Relaxed surfaces of Ti3C2As (P63/mmc)

Miller indices refer to the conventional cell with roughly a = 3.2 Å, c = 17.1 Å. A slab's termination, or an adsorbate's site, needn't be the most stable one. Unless it was free, the lattice is the bulk crystal's, which may come from another functional.

A (10-10) slab (8 As, 16 C and 24 Ti atoms), relaxed in r2SCAN with the first 24 atoms held:
48
Lattice="3.1597 0 0 0 16.9148 0 0 0 28.382" pbc="T T F"
C 1.58 1.269 11.911
C 1.58 7.188 11.911
Ti 1.58 10.804 11.911
Ti 1.58 14.568 11.911
Ti 0 0 12.823
As 0 4.229 12.823
Ti 0 8.457 12.823
As 0 12.686 12.823
Ti 1.58 2.346 13.735
Ti 1.58 6.111 13.735
C 1.58 9.727 13.735
C 1.58 15.645 13.735
C 0 1.269 14.647
C 0 7.188 14.647
Ti 0 10.804 14.647
Ti 0 14.568 14.647
Ti 1.58 0 15.559
As 1.58 4.229 15.559
Ti 1.58 8.457 15.559
As 1.58 12.686 15.559
Ti 0 2.346 16.471
Ti 0 6.111 16.471
C 0 9.727 16.471
C 0 15.645 16.471
As 0 4.229 7.024
Ti 1.58 2.456 8.356
Ti 1.58 6.001 8.356
C 0 1.344 9.183
C 0 7.113 9.183
As 1.58 4.229 10.092
Ti 1.58 0.064 10.23
Ti 1.58 8.393 10.23
Ti 0 2.399 11.045
Ti 0 6.059 11.045
C 0 9.717 11.001
C 0 15.655 11.001
Ti 1.58 10.856 17.337
Ti 1.58 14.516 17.337
C 1.58 1.26 17.381
C 1.58 7.197 17.381
Ti 0 8.522 18.152
Ti 0 16.85 18.152
As 0 12.686 18.29
C 1.58 9.801 19.2
C 1.58 15.571 19.2
Ti 0 10.913 20.026
Ti 0 14.459 20.026
As 1.58 12.686 21.358

A (10-10) slab with Ti2 beyond the crystal's formula (8 As, 16 C and 26 Ti atoms), relaxed in r2SCAN:
50
Lattice="3.1597 0 0 0 16.9148 0 0 0 25.6456" pbc="T T F"
As 0 4.229 6.974
Ti 0 0.181 7.636
Ti 0 8.276 7.636
C 1.58 9.493 8.243
C 1.58 15.879 8.243
Ti 1.58 2.581 8.375
Ti 1.58 5.876 8.375
Ti 0 10.646 9.116
Ti 0 14.726 9.116
C 0 1.441 9.242
C 0 7.016 9.242
As 1.58 12.686 9.604
Ti 1.58 0.125 10.161
As 1.58 4.229 10.225
Ti 1.58 8.332 10.161
C 0 9.683 10.947
C 0 15.689 10.947
Ti 0 2.415 11.135
Ti 0 6.043 11.135
Ti 1.58 10.795 11.8
Ti 1.58 14.577 11.8
C 1.58 1.31 12.002
C 1.58 7.147 12.002
As 0 12.686 12.625
Ti 0 0 12.823
Ti 0 8.457 12.823
As 0 4.229 13.02
C 1.58 9.768 13.643
C 1.58 15.604 13.643
Ti 1.58 2.338 13.846
Ti 1.58 6.119 13.846
Ti 0 10.872 14.511
Ti 0 14.5 14.511
C 0 1.226 14.698
C 0 7.231 14.698
As 1.58 12.686 15.421
Ti 1.58 8.582 15.484
Ti 1.58 16.79 15.484
As 1.58 4.229 16.041
C 0 9.898 16.403
C 0 15.474 16.403
Ti 0 2.189 16.53
Ti 0 6.269 16.53
Ti 1.58 11.039 17.27
Ti 1.58 14.334 17.27
C 1.58 1.035 17.403
C 1.58 7.422 17.403
Ti 0 8.638 18.01
Ti 0 16.734 18.01
As 0 12.686 18.671

A (10-10) slab with C2Ti4 beyond the crystal's formula (8 As, 18 C and 28 Ti atoms), relaxed in r2SCAN:
54
Lattice="3.1597 0 0 0 16.9148 0 0 0 29.2941" pbc="T T F"
Ti 1.58 6.213 7.57
C 0 7.211 8.289
As 1.58 4.016 8.671
Ti 1.58 8.354 9.407
Ti 1.58 0.137 9.456
Ti 0 5.978 10.137
C 0 9.62 10.12
C 0 15.833 10.081
Ti 0 2.484 10.203
Ti 1.58 10.69 10.965
Ti 1.58 14.701 10.964
C 1.58 1.386 11.072
C 1.58 7.087 11.06
As 0 12.705 11.522
As 0 4.229 11.94
Ti 0 0.097 11.993
Ti 0 8.372 11.973
C 1.58 9.706 12.797
C 1.58 15.671 12.791
Ti 1.58 2.41 12.933
Ti 1.58 6.056 12.899
Ti 0 10.808 13.665
Ti 0 14.564 13.653
C 0 1.309 13.81
C 0 7.153 13.795
As 1.58 12.685 14.511
Ti 1.58 0 14.647
Ti 1.58 8.457 14.647
As 1.58 4.229 14.783
C 0 9.761 15.499
C 0 15.606 15.484
Ti 0 2.351 15.641
Ti 0 6.107 15.629
Ti 1.58 10.859 16.395
Ti 1.58 14.505 16.361
C 1.58 1.244 16.503
C 1.58 7.209 16.497
Ti 0 8.543 17.321
Ti 0 16.818 17.301
As 0 12.686 17.354
As 0 4.21 17.772
C 1.58 9.827 18.234
C 1.58 15.529 18.223
Ti 1.58 2.213 18.33
Ti 1.58 6.225 18.329
Ti 0 14.431 19.091
C 0 1.082 19.213
C 0 7.294 19.174
Ti 0 10.937 19.158
Ti 1.58 16.778 19.838
Ti 1.58 8.561 19.887
As 1.58 12.899 20.623
C 0 9.704 21.005
Ti 1.58 10.702 21.724
